Relaxed crystal structures

Hf3B4 (Immm), relaxed in PBEsol:
{"group": "Immm", "cell": {"a": 3.164, "b": 3.466, "c": 14.546}, "sites": [["Hf", "2a", 0, 0, 0], ["Hf", "4j", 0.5, 0, 0.1835], ["B", "4i", 0, 0, 0.4371], ["B", "4j", 0.5, 0, 0.372]]}

Ti (Im-3m), no spin, relaxed in r2SCAN:
{"group": "Im-3m", "cell": {"a": 3.252}, "sites": [["Ti", "2a", 0, 0, 0]]}

TiWB (Fmmm), relaxed in r2SCAN:
{"group": "Fmmm", "cell": {"a": 7.786, "b": 8.068, "c": 4.666}, "sites": [["Ti", "8g", 0.1688, 0, 0], ["W", "8h", 0, 0.3363, 0], ["B", "8f", 0.25, 0.25, 0.25]]}

TiWB (C2/m), relaxed in r2SCAN:
{"group": "C2/m", "cell": {"a": 7.771, "b": 4.689, "c": 5.595, "beta": 134.05}, "sites": [["Ti", "4i", 0.1611, 0, 0.4864], ["W", "4i", 0.3262, 0, 0.1718], ["B", "4g", 0, 0.2934, 0]]}
